Relaxed structures: amorphous SiO2/HfO2 with an oxide layer of 75% Zr and 25% Bi

Each slab has the added oxide between SiO2 below and HfO2 above. Learned potentials melted, quenched and relaxed it. DFT then relaxed only its middle, for up to 12 steps.

A slab (Bi2Hf24O111Si24Zr6), relaxed in r2SCAN:
167
Lattice="10.5 0 0 0 10.5 0 0 0 29" pbc="T T F"
O 6.755 5.609 5.218
O 3.919 6.022 5.208
O 9.316 6.219 5.225
O 10.026 8.776 5.224
O 8.464 3.611 5.392
O 1.366 6.71 5.391
O 8.96 0.891 5.607
Si 8.218 5.173 5.791
Si 10.4 7.28 5.792
O 2.693 2.35 5.905
Si 5.292 5.45 5.891
O 5.055 3.831 5.959
O 0.951 0.298 6.072
Si 9.948 10.167 6.075
Si 2.692 6.386 6.242
Si 8.991 2.382 6.311
O 4.995 1.237 6.599
Si 4.161 2.634 6.577
O 0.071 2.704 6.584
Si 1.38 1.749 6.67
O 3.12 7.67 7.136
O 5.299 9.043 7.211
O 2.547 5.173 7.335
O 5.401 6.365 7.258
O 8.339 5.241 7.41
O 10.437 7.407 7.423
O 9.418 9.768 7.573
Si 5.199 0.071 7.725
O 8.08 2.36 7.665
Si 4.609 7.704 7.793
O 3.86 3.095 8.099
O 1.715 1.569 8.234
O 6.625 0.3 8.433
Si 9.597 8.398 8.423
O 3.906 0.121 8.704
Si 3.162 4.442 8.663
O 8.208 7.57 8.692
Si 7.613 1.488 8.945
Si 8.342 5.941 8.851
Si 2.419 0.446 9.201
O 1.893 9.399 9.343
O 4.88 7.622 9.362
O 1.782 4.25 9.551
O 4.278 5.155 9.638
O 9.708 5.43 9.604
O 6.928 5.671 9.683
O 1.504 6.775 9.815
O 8.849 0.989 9.877
O 6.733 2.497 9.877
O 10.123 8.599 9.928
Si 5.438 6.244 10.059
Si 0.757 5.364 10.159
Si 1.181 8.29 10.263
O 2.241 1.092 10.654
Si 6.254 2.281 11.399
O 4.694 2.011 11.524
O 5.439 6.798 11.607
O 4.375 9.442 11.749
Zr 9.304 1.117 11.821
O 0.659 5.178 11.776
O 1.375 8.271 11.864
O 7.112 0.993 12.018
O 10.155 2.812 12.113
Bi 3.325 0.716 12.325
O 6.706 3.572 12.276
Si 5.116 8.169 12.447
O 0.268 10.461 12.481
Si 0.291 4.074 12.896
O 6.476 8.776 13.148
Si 0.708 9.048 13.123
O 1.643 3.603 13.71
O 4.144 7.632 13.661
Zr 6.835 0.052 13.931
O 8.698 0.925 13.915
O 9.985 8.367 13.916
O 9.718 4.559 14.012
O 1.995 9.254 14.131
Bi 6.27 3.956 14.242
O 4.167 4.129 14.227
O 5.724 1.742 14.522
Si 3.355 8.551 14.717
Si 2.764 3.757 14.871
O 4.35 9.865 15.008
Zr 9.296 1.305 15.809
O 2.929 2.328 15.758
O 0.318 6.505 15.853
Hf 9.681 8.132 15.878
O 7.369 10.256 15.886
Hf 4.465 1.081 15.998
O 7.866 3.089 15.993
Zr 9.608 4.787 15.983
O 8.18 6.499 16
O 2.946 7.679 15.992
O 2.28 4.666 16.127
O 10.207 10.109 16.116
O 0.053 2.879 16.287
Hf 1.905 6.527 17.27
O 3.567 0.21 17.554
O 5.809 1.408 17.596
O 8.462 8.349 17.65
Hf 1.657 3.24 17.75
O 0.532 8.198 17.736
O 8.487 1.275 17.769
O 5.898 4.76 17.775
O 8.415 4.756 17.82
O 0.411 4.925 17.789
Hf 7.198 6.538 17.798
O 5.935 8.239 17.831
Hf 7.248 3.05 17.999
Zr 7.232 9.986 17.965
O 0.987 1.228 18.128
Zr 1.906 9.8 18.328
O 2.877 5.218 18.53
O 2.914 7.912 18.545
O 3.416 2.786 18.768
Hf 4.471 1.17 19.318
Hf 4.56 4.62 19.297
Hf 9.833 1.288 19.369
Hf 9.719 4.844 19.433
Hf 9.712 8.203 19.378
Hf 4.604 8.353 19.385
O 8.373 6.591 19.467
O 8.595 10.028 19.516
O 8.582 2.988 19.56
O 0.612 3.158 19.727
O 5.872 10.079 19.689
O 5.8 2.932 19.782
O 5.468 6.492 19.779
O 0.427 6.538 19.889
O 0.549 9.905 19.86
O 3.268 10.078 19.865
O 4.633 1.264 21.485
O 9.884 1.269 21.482
O 4.637 4.765 21.485
O 9.887 4.77 21.484
O 4.639 8.27 21.488
O 9.891 8.262 21.485
O 1.909 1.264 21.678
O 7.158 1.265 21.681
O 1.912 4.765 21.68
O 7.162 4.766 21.679
O 1.917 8.264 21.679
O 7.164 8.263 21.681
Hf 0.794 3.015 21.966
Hf 6.044 3.015 21.969
Hf 0.796 6.515 21.969
Hf 6.048 6.514 21.969
Hf 0.797 10.012 21.965
Hf 6.045 10.013 21.97
Hf 3.38 1.263 23.067
Hf 8.629 1.265 23.067
Hf 3.38 4.762 23.069
Hf 8.631 4.765 23.068
Hf 3.383 8.263 23.07
Hf 8.633 8.263 23.069
O 4.671 3.014 23.437
O 9.921 3.017 23.435
O 4.674 6.512 23.438
O 9.925 6.514 23.441
O 4.674 10.015 23.443
O 9.924 10.017 23.433
O 2.231 3.012 23.495
O 7.481 3.016 23.496
O 2.233 6.514 23.499
O 7.484 6.514 23.498
O 2.232 10.012 23.494
O 7.483 10.013 23.495

A slab (Bi2Hf24O111Si24Zr6), relaxed in r2SCAN:
167
Lattice="10.5 0 0 0 10.5 0 0 0 29" pbc="T T F"
O 9.346 1.275 5.235
O 10.116 6.56 5.22
O 10.09 9.16 5.151
O 9.196 4.045 5.366
O 2.081 8.043 5.46
Si 0.441 7.893 5.732
O 7.469 5.895 5.901
Si 9.2 10.285 5.927
Si 9.087 5.543 6.012
O 7.614 9.796 6.023
O 4.703 9.292 6.051
O 5.853 1.203 6.217
Si 9.341 2.633 6.156
O 4.55 5.86 6.207
Si 3.198 8.731 6.532
Si 6.062 10.117 6.562
O 5.995 3.833 6.678
Si 6.083 5.442 6.674
O 8.076 2.392 7.135
O 0.166 2.857 7.058
O 2.293 9.936 7.127
Si 6.465 2.39 7.16
O 10.027 10.475 7.332
Si 3.392 6.002 7.409
O 0.282 7.858 7.374
O 1.754 5.787 7.475
O 9.614 5.577 7.588
O 3.493 7.612 7.685
Si 1.002 10.329 8.026
O 6.267 6.156 8.117
Si 0.398 6.431 8.184
O 6.15 9.936 8.179
O 3.85 4.76 8.378
O 1.461 1.271 8.607
Si 0.568 2.601 8.6
O 6.029 2.026 8.678
O 1.503 3.739 9.242
Si 6.272 0.57 9.344
O 9.677 2.501 9.367
O 0.888 9.524 9.476
Si 3.062 3.998 9.611
Si 6.409 6.224 9.747
O 7.844 0.531 9.761
O 0.364 6.484 9.758
O 3.782 2.637 10.062
O 7.41 7.459 10.157
Si 8.959 1.509 10.389
O 6.949 4.807 10.39
O 5.135 0.43 10.491
O 5.007 6.617 10.482
O 2.445 0.583 10.943
O 3.054 4.986 10.872
Si 1.049 10.285 10.917
Si 3.868 1.339 11.037
O 10.171 0.695 11.132
Si 10.307 6.136 11.244
O 9.346 4.843 11.266
O 8.149 2.507 11.377
Si 7.932 4.119 11.515
Si 4.128 5.892 11.649
Si 7.964 8.014 11.579
O 9.498 7.454 11.76
O 8.012 9.583 11.91
O 0.993 5.861 12.239
O 1.142 9.336 12.224
O 5.122 4.963 12.505
O 4.073 1.687 12.591
O 3.399 6.777 12.777
O 7.264 7.351 12.891
O 7.454 4.239 13.073
Zr 8.358 0.298 13.48
O 6.729 1.275 13.52
Si 6.054 4.678 13.784
Si 1.043 9.337 13.848
O 9.829 1.61 13.886
Hf 1.773 6.107 13.982
O 9.921 9.194 14.15
Hf 4.984 1.526 14.344
Zr 8.608 7.649 14.414
O 1.741 8.057 14.526
O 1.673 0.165 14.556
O 1.862 4.096 14.61
O 10.085 6.119 14.566
O 5.167 3.601 14.655
Bi 4.907 7.488 14.736
O 6.388 5.914 14.794
Zr 0.847 2.24 14.899
O 7.52 9.471 14.917
O 4.469 10.238 15.178
O 3.444 6.018 15.434
O 3.268 2.054 15.702
O 10.1 3.418 16.104
Hf 3.444 4.103 16.114
O 6.273 1.502 16.201
Hf 9.601 5.345 16.38
O 8.708 7.24 16.399
Zr 2.822 0.206 16.489
O 0.916 1.3 16.696
O 5.822 8.032 16.66
Zr 6.497 9.975 16.676
O 5.07 4.257 17.331
O 1.913 3.918 17.546
O 8.035 4.527 17.512
O 0.473 6.19 17.524
O 1.165 9.138 17.624
O 4.549 10.044 17.64
O 8.41 9.593 17.672
Hf 6.615 2.685 17.784
Hf 9.872 8.096 17.91
Zr 10.474 2.552 18.011
O 8.544 1.96 18.093
O 2.677 0.903 18.53
O 6.587 0.762 18.717
O 4.812 2.372 18.844
Bi 4.922 7.772 18.753
O 3.313 6.015 18.954
Hf 1.55 5.111 19.136
O 9.157 6.813 19.198
Hf 8.483 0.222 19.329
Hf 4.672 4.449 19.328
O 6.158 6.095 19.287
Hf 4.615 0.47 19.408
O 10.401 1.096 19.427
Hf 7.975 5.316 19.372
Hf 1.373 10.143 19.359
O 10.214 4.024 19.53
O 6.664 3.677 19.813
O 6.324 9.099 19.844
O 9.991 9.152 19.765
O 2.865 3.743 19.945
O 3.123 9.252 19.916
O 1.252 5.064 21.472
O 4.768 5.061 21.474
O 8.256 5.066 21.475
O 1.257 10.316 21.475
O 4.768 10.311 21.48
O 8.268 10.315 21.477
O 1.257 2.54 21.666
O 4.76 2.535 21.664
O 8.258 2.539 21.668
O 1.262 7.79 21.662
O 4.765 7.787 21.667
O 8.264 7.789 21.672
Hf 3.009 3.654 21.953
Hf 6.509 3.658 21.958
Hf 10.006 3.658 21.956
Hf 3.013 8.906 21.959
Hf 6.516 8.906 21.961
Hf 10.013 8.91 21.959
Hf 1.258 1.073 23.057
Hf 4.761 1.073 23.059
Hf 8.26 1.073 23.058
Hf 1.259 6.324 23.052
Hf 4.762 6.32 23.056
Hf 8.262 6.321 23.06
O 3.01 5.031 23.418
O 6.511 5.031 23.432
O 10.007 5.032 23.428
O 3.01 10.281 23.426
O 6.517 10.283 23.43
O 10.013 10.282 23.433
O 3.009 2.222 23.484
O 6.506 2.224 23.487
O 10.008 2.225 23.485
O 3.01 7.471 23.484
O 6.51 7.473 23.489
O 10.016 7.473 23.485

A slab (Bi2Hf24O111Si24Zr6), relaxed in r2SCAN:
167
Lattice="10.5 0 0 0 10.5 0 0 0 29" pbc="T T F"
O 8.869 8.301 5.086
O 10.175 5.834 5.207
O 0.759 0.532 5.343
O 6.502 7.397 5.333
O 6.655 10.052 5.336
O 0.396 3.266 5.389
O 6.299 2.237 5.472
O 8.28 4 5.487
O 0.887 8.255 5.648
Si 7.415 8.677 5.73
Si 10.03 7.358 5.774
Si 9.808 4.388 5.881
O 5.803 4.938 5.885
Si 6.811 3.659 6.079
Si 0.844 1.93 6.194
Si 6.358 0.833 6.317
Si 0.954 9.727 6.329
Si 6.037 6.415 6.528
O 2.39 1.992 6.757
O 4.859 0.7 7.033
O 2.43 9.941 6.997
O 7.738 0.859 7.216
O 4.779 7.23 7.17
O 9.678 7.114 7.337
O 10.222 1.77 7.393
O 7.6 8.695 7.372
O 10.159 9.803 7.351
Si 3.263 0.778 7.467
O 9.866 4.404 7.496
O 6.827 3.411 7.675
O 7.197 6.24 7.687
Si 9.21 0.554 7.863
Si 8.287 7.394 8.105
O 2.878 5.903 8.237
O 4.265 3.652 8.494
Si 3.914 7.117 8.513
O 1.559 3.725 8.806
O 3.059 0.932 9.027
Si 5.847 3.39 8.965
Si 0.024 4.263 8.961
Si 2.971 4.466 8.994
O 3.063 8.344 9.174
O 9.067 0.47 9.457
O 5.889 1.93 9.663
O 0.033 5.699 9.699
O 8.624 7.559 9.665
O 4.851 6.623 9.762
O 9.823 3.334 10.089
O 6.423 4.414 10.105
O 0.679 8.071 10.308
Si 9.974 7.008 10.419
O 3.248 4.66 10.593
Si 2.263 8.221 10.614
Zr 2.478 0.88 10.849
Si 4.101 5.975 11.068
Si 5.69 1.575 11.242
Bi 8.667 0.044 11.462
O 2.937 7.026 11.477
O 2.31 9.55 11.508
O 6.638 0.328 11.596
O 4.158 1.263 11.58
O 1.075 2.028 11.604
Si 10.231 2.936 11.618
Si 6.367 4.396 11.757
O 9.515 6.875 11.94
O 5.893 2.9 12.138
O 5.2 5.509 12.146
O 8.994 2.028 12.192
O 7.686 4.637 12.606
O 10.45 4.059 12.785
Si 9.723 7.17 13.509
O 9.303 8.735 13.759
O 0.782 7.06 13.857
O 4.529 0.641 14.065
Zr 8.727 3.722 14.122
O 3.313 7.767 14.102
Bi 1.838 3.583 14.395
O 8.803 6.197 14.435
O 7.397 2.376 14.541
O 7.202 9.914 14.743
Si 2.071 7.027 14.842
Zr 3.488 9.636 14.829
O 10.455 2.745 15.032
Si 8.671 9.441 15.088
Zr 6.066 1.031 15.184
O 1.911 0.276 15.251
O 2.178 5.467 15.301
O 9.479 0.211 15.627
O 5.936 6.973 16.086
O 1.898 8.085 16.102
O 4.968 9.625 16.149
O 8.586 4.372 16.193
Zr 7.732 6.362 16.234
Hf 0.545 1.163 16.254
O 8.753 8.297 16.273
O 2.045 2.786 16.472
O 5.495 2.304 16.689
Hf 5.428 8.269 17.581
O 3.702 7.146 17.852
O 0.493 10.139 17.925
O 7.084 4.906 18.035
Hf 8.951 3.753 18.096
O 0.255 4.836 18.114
O 7.452 7.356 18.064
Hf 2.03 8.395 18.082
O 7.09 9.844 18.125
O 10.382 2.213 18.204
O 0.109 7.559 18.192
O 3.612 9.692 18.218
Hf 5.634 3.383 18.265
Zr 1.887 3.568 18.297
O 3.789 4.362 18.257
Hf 8.948 8.704 18.399
O 7.601 2.376 18.738
O 5.201 1.819 19.449
O 2.177 1.855 19.382
Hf 6.991 0.635 19.608
Hf 0.418 0.721 19.608
Hf 3.791 5.999 19.586
O 5.461 7.221 19.611
Hf 3.719 0.457 19.695
Hf 7.161 6.135 19.73
Hf 0.21 6.166 19.694
O 2.043 7.159 19.752
O 9.013 10.263 19.927
O 8.945 4.711 19.997
O 8.923 7.367 20.013
O 1.907 4.683 20.139
O 5.536 4.696 20.157
O 1.875 9.909 20.16
O 5.439 9.94 20.225
O 0.196 0.617 21.783
O 3.7 0.613 21.782
O 7.204 0.616 21.786
O 0.2 5.868 21.795
O 3.702 5.863 21.791
O 7.207 5.865 21.79
O 0.203 3.341 21.99
O 3.699 3.337 21.98
O 7.205 3.339 21.985
O 0.204 8.588 21.982
O 3.705 8.586 21.977
O 7.208 8.588 21.98
Hf 1.952 4.455 22.278
Hf 5.452 4.454 22.271
Hf 8.954 4.457 22.279
Hf 1.954 9.703 22.262
Hf 5.456 9.703 22.265
Hf 8.955 9.707 22.268
Hf 0.201 1.865 23.372
Hf 3.7 1.865 23.368
Hf 7.202 1.868 23.372
Hf 0.204 7.121 23.377
Hf 3.705 7.119 23.372
Hf 7.207 7.119 23.373
O 1.95 0.572 23.733
O 5.451 0.572 23.738
O 8.952 0.575 23.743
O 1.954 5.826 23.749
O 5.457 5.824 23.743
O 1.954 3.014 23.805
O 5.448 3.014 23.795
O 8.951 3.016 23.805
O 8.953 5.827 23.753
O 1.957 8.269 23.796
O 5.455 8.266 23.794
O 8.955 8.271 23.8

A slab (Bi2Hf24O111Si24Zr6), relaxed in r2SCAN:
167
Lattice="10.5 0 0 0 10.5 0 0 0 29" pbc="T T F"
O 4.819 0.511 5.215
O 2.461 5.691 5.378
O 5.513 8.206 5.367
O 2.208 0.648 5.543
O 7.657 6.452 5.52
O 1.726 8.403 5.482
O 7.354 10.024 5.483
O 10.147 10.12 5.455
O 3.628 3.132 5.569
O 5.112 5.533 5.555
O 10.402 6.494 5.749
Si 5.764 9.775 5.81
Si 3.611 1.467 5.891
Si 3.704 4.766 5.981
Si 6.106 6.777 5.958
Si 1.471 6.856 6.016
Si 1.202 9.896 5.961
Si 8.765 9.824 6.299
Si 8.962 6.721 6.49
O 8.879 8.307 6.895
O 5.441 9.821 7.417
O 8.666 0.412 7.489
O 3.866 1.414 7.492
O 8.414 3.063 7.637
O 3.632 4.993 7.602
O 1.766 6.825 7.625
O 6.324 6.992 7.564
O 1.096 9.805 7.566
O 8.94 5.704 7.77
Si 5.03 0.634 8.309
Si 7.987 1.631 8.286
O 6.371 1.542 8.359
Si 3.048 6.274 8.447
Si 8.961 4.293 8.567
O 4.09 7.516 8.645
O 0.714 1.54 8.885
O 0.04 3.918 8.927
Si 5.658 7.257 9.015
Si 0.898 10.447 9.003
O 10.102 9.709 9.625
O 4.492 0.21 9.738
Si 1.007 2.906 9.698
O 2.593 3.244 9.658
O 8.459 1.298 9.835
O 7.886 4.318 9.781
O 6.258 8.485 9.863
O 2.608 5.964 9.961
O 5.869 5.957 9.977
O 2.074 10.245 10.069
O 5.234 3.494 10.32
Si 6.465 4.564 10.546
Si 9.124 0.028 10.614
Si 3.372 0.257 10.914
Si 3.706 3.279 10.861
O 0.593 2.88 11.258
O 8.167 9.442 11.293
Si 6.623 8.993 11.361
O 3.53 1.788 11.534
Si 2.889 6.043 11.562
O 10.084 0.543 11.824
O 3.364 4.504 11.894
O 5.76 10.233 11.882
O 4.007 7.168 11.99
O 6.871 4.499 12.127
O 1.567 6.587 12.311
O 3.154 9.873 12.254
Si 10.22 2.078 12.357
O 8.706 2.624 12.357
O 6.438 7.853 12.511
Bi 1.307 8.674 12.653
Si 7.353 3.215 13.039
O 6.115 2.206 13.173
Si 4.993 7.595 13.245
Zr 5.249 0.48 13.666
O 0.504 2.038 13.751
O 5.121 6.267 14.131
O 4.583 8.848 14.228
O 7.892 3.565 14.528
O 1.867 8.464 14.631
O 3.565 0.886 14.815
O 2.763 4.031 14.848
O 9.159 8.05 14.825
O 6.698 0 14.95
Zr 1.792 2.401 15.261
Bi 8.387 6.154 15.419
Zr 4.155 5.245 15.474
Zr 2.976 9.632 15.708
Zr 8.088 9.378 15.828
O 0.057 3.546 15.925
O 5.548 4.066 15.977
O 9.242 0.569 16.107
Zr 8.75 2.578 16.06
O 1.514 0.529 16.176
O 6.933 7.475 16.164
O 4.101 6.349 17.182
O 8.12 4.009 17.332
O 2.068 2.798 17.422
O 9.538 6.051 17.372
O 4.371 9.388 17.396
O 7.192 1.83 17.645
O 1.745 8.963 17.588
O 9.62 8.991 17.567
Hf 0.258 0.237 17.738
O 4.643 2.08 17.73
O 7.003 9.376 17.724
Hf 6.007 3.687 17.843
O 1.599 5.776 17.767
O 10.022 2.16 17.938
Hf 0.475 4.042 17.93
Hf 5.723 7.522 17.888
O 6.492 5.704 18.13
Hf 0.399 7.426 18.119
Hf 5.678 0.434 18.178
Hf 3.11 2.322 19.109
O 4.286 4.142 19.067
Hf 3.137 5.795 19.142
Hf 8.259 5.606 19.162
Hf 3.048 9.246 19.208
Hf 8.482 2.218 19.3
Hf 8.342 9.141 19.308
O 9.444 0.327 19.42
O 1.685 0.516 19.356
O 4.231 7.558 19.388
O 9.6 4.104 19.481
O 4.208 0.405 19.552
O 9.479 7.374 19.552
O 6.927 7.594 19.638
O 7.04 3.786 19.72
O 1.779 3.951 19.66
O 1.696 7.512 19.702
O 6.939 0.457 19.762
O 2.856 2.212 21.326
O 8.109 2.212 21.343
O 2.852 5.71 21.325
O 8.104 5.716 21.343
O 2.858 9.225 21.326
O 8.113 9.222 21.344
O 0.327 2.212 21.53
O 5.583 2.214 21.536
O 0.324 5.711 21.526
O 5.578 5.716 21.529
O 0.33 9.214 21.531
O 5.584 9.217 21.535
Hf 1.444 0.464 21.812
Hf 6.698 0.465 21.829
Hf 1.44 3.962 21.809
Hf 6.694 3.965 21.825
Hf 1.439 7.463 21.808
Hf 6.693 7.465 21.826
Hf 4.103 2.213 22.916
Hf 9.361 2.21 22.926
Hf 4.102 5.713 22.914
Hf 9.358 5.71 22.925
Hf 4.106 9.217 22.914
Hf 9.363 9.212 22.926
O 0.01 0.461 23.346
O 2.813 0.469 23.287
O 5.253 0.464 23.348
O 8.067 0.464 23.305
O 0.006 3.961 23.344
O 2.809 3.965 23.282
O 5.249 3.967 23.343
O 8.063 3.963 23.299
O 0.006 7.458 23.341
O 2.81 7.466 23.277
O 5.248 7.464 23.345
O 8.064 7.465 23.3

A slab (Bi2Hf24O111Si24Zr6), relaxed in r2SCAN:
167
Lattice="10.5 0 0 0 10.5 0 0 0 29" pbc="T T F"
O 3.032 5.545 5.11
O 1.016 7.548 5.144
O 3.666 2.724 5.186
O 10.329 9.98 5.335
O 8.821 7.913 5.411
O 6.169 8.656 5.535
O 4.324 0.111 5.571
O 1.853 0.997 5.718
O 9.912 2.078 5.831
O 6.963 6.157 5.775
Si 2.386 6.914 5.792
O 3.54 8.05 5.772
Si 10.304 8.427 5.813
Si 3.625 4.202 5.876
Si 3.38 1.358 6.038
Si 7.364 7.682 6.078
Si 4.714 9.126 6.116
Si 0.332 0.782 6.153
O 5.187 4.408 6.244
O 7.902 3.769 6.263
O 10.488 4.592 6.555
Si 6.7 4.818 6.621
Si 9.413 3.357 6.699
O 2.556 3.998 7.1
O 1.871 6.428 7.275
O 10.494 8.426 7.443
Si 1.29 4.928 7.511
O 3.558 1.579 7.645
O 7.48 7.823 7.678
O 4.841 9.188 7.717
O 0.295 0.471 7.757
O 6.757 5.049 8.232
O 9.469 2.91 8.259
Si 10.331 9.633 8.533
O 4.723 3.605 8.859
Si 4.343 2.041 9.007
O 0.945 4.521 9.027
O 8.78 9.606 9.021
O 5.509 0.897 9.07
Si 7.702 8.397 9.152
Si 5.132 9.816 9.18
Si 5.6 4.887 9.365
Si 10.141 3.683 9.509
O 4.629 6.084 9.794
O 6.378 9.026 9.806
O 0.618 9.25 9.904
O 9.166 4.792 10.083
O 8.116 7.149 10.077
O 3.862 9.637 10.186
O 3.693 1.983 10.501
O 10.461 2.588 10.618
O 6.612 4.832 10.681
Si 8.027 5.671 10.721
Si 0.242 9.59 11.445
O 9.672 0.286 11.556
Si 3.276 9.259 11.638
O 2.899 7.685 11.696
O 3.535 4.283 11.751
Zr 4.202 6.141 11.814
O 1.796 10.269 11.847
Si 9.805 1.879 11.917
Si 4.018 2.753 11.929
O 8.357 5.874 12.297
O 8.474 2.539 12.46
O 5.952 7.025 12.483
O 10.402 8.451 12.504
O 5.501 2.732 12.558
O 0.515 1.91 12.998
O 3.11 1.923 12.997
O 4.002 9.643 12.988
Si 1.838 1.002 13.096
Si 7.152 6.355 13.289
Zr 7.054 2.832 13.865
O 4.029 5.907 13.98
O 6.685 5.026 14.145
Zr 10.12 7.488 14.311
O 1.663 0.11 14.388
O 8.02 7.111 14.45
O 7.098 1.051 14.648
O 1.602 7.064 14.558
Bi 3.62 8.135 14.649
O 8.519 3.519 15.271
O 10.023 5.739 15.481
Zr 4.642 4.992 15.667
O 5.868 3.386 15.91
O 2.783 4.007 15.925
Hf 7.975 5.362 15.906
O 10.116 8.58 15.931
Si 7.636 0.325 15.964
O 9.315 0.531 15.997
Zr 1.553 5.599 16.126
O 6.847 9.42 16.059
Zr 0.83 10.285 16.128
O 6.059 6.406 16.347
O 2.5 9.117 16.27
O 3.333 6.553 16.682
Bi 9.533 2.572 17.14
O 7.416 1.302 17.334
O 1.242 1.453 17.34
Hf 6.424 8.063 17.539
O 8.307 6.707 17.565
O 7.798 4.18 17.741
O 4.381 1.624 17.787
O 1.04 4.238 17.771
O 0.942 6.84 17.782
O 4.455 4.257 17.908
Hf 2.721 2.895 18.042
Hf 6.046 2.862 17.978
O 4.608 8.964 17.964
Hf 2.689 8.181 18.083
O 0.881 9.42 18.084
O 8.044 9.182 18.178
Hf 9.747 8.1 18.255
O 9.607 1.367 19.127
O 6.166 6.67 19.163
Hf 4.511 0.179 19.35
Hf 7.868 0.236 19.442
Hf 0.908 5.438 19.417
Hf 8.016 5.448 19.366
Hf 0.893 0.411 19.458
O 6.221 1.476 19.537
Hf 4.535 5.529 19.478
O 2.867 6.65 19.456
O 2.613 1.479 19.555
O 9.712 6.718 19.693
O 2.671 4.116 19.811
O 6.24 4.158 19.83
O 9.701 4.234 19.838
O 2.756 9.439 19.793
O 9.76 9.44 19.938
O 6.185 9.495 19.901
O 0.96 0.074 21.511
O 4.467 0.076 21.506
O 7.97 0.07 21.515
O 0.957 5.322 21.511
O 4.466 5.321 21.508
O 7.962 5.32 21.511
O 0.961 2.797 21.7
O 4.464 2.8 21.701
O 7.961 2.793 21.7
O 0.965 8.049 21.703
O 7.971 8.046 21.703
O 4.469 8.051 21.691
Hf 2.711 3.917 21.993
Hf 6.215 3.918 21.995
Hf 9.71 3.916 21.993
Hf 2.718 9.169 21.989
Hf 6.221 9.169 21.989
Hf 9.718 9.169 22
Hf 0.963 1.333 23.092
Hf 4.465 1.334 23.09
Hf 7.963 1.332 23.096
Hf 0.962 6.583 23.092
Hf 4.465 6.586 23.085
Hf 7.964 6.581 23.093
O 2.719 0.045 23.457
O 6.215 0.045 23.459
O 9.718 0.044 23.472
O 2.712 2.486 23.52
O 6.213 2.486 23.524
O 9.711 2.484 23.521
O 2.712 5.297 23.457
O 6.215 5.295 23.463
O 9.712 5.292 23.463
O 2.718 7.736 23.514
O 6.213 7.737 23.515
O 9.715 7.734 23.528
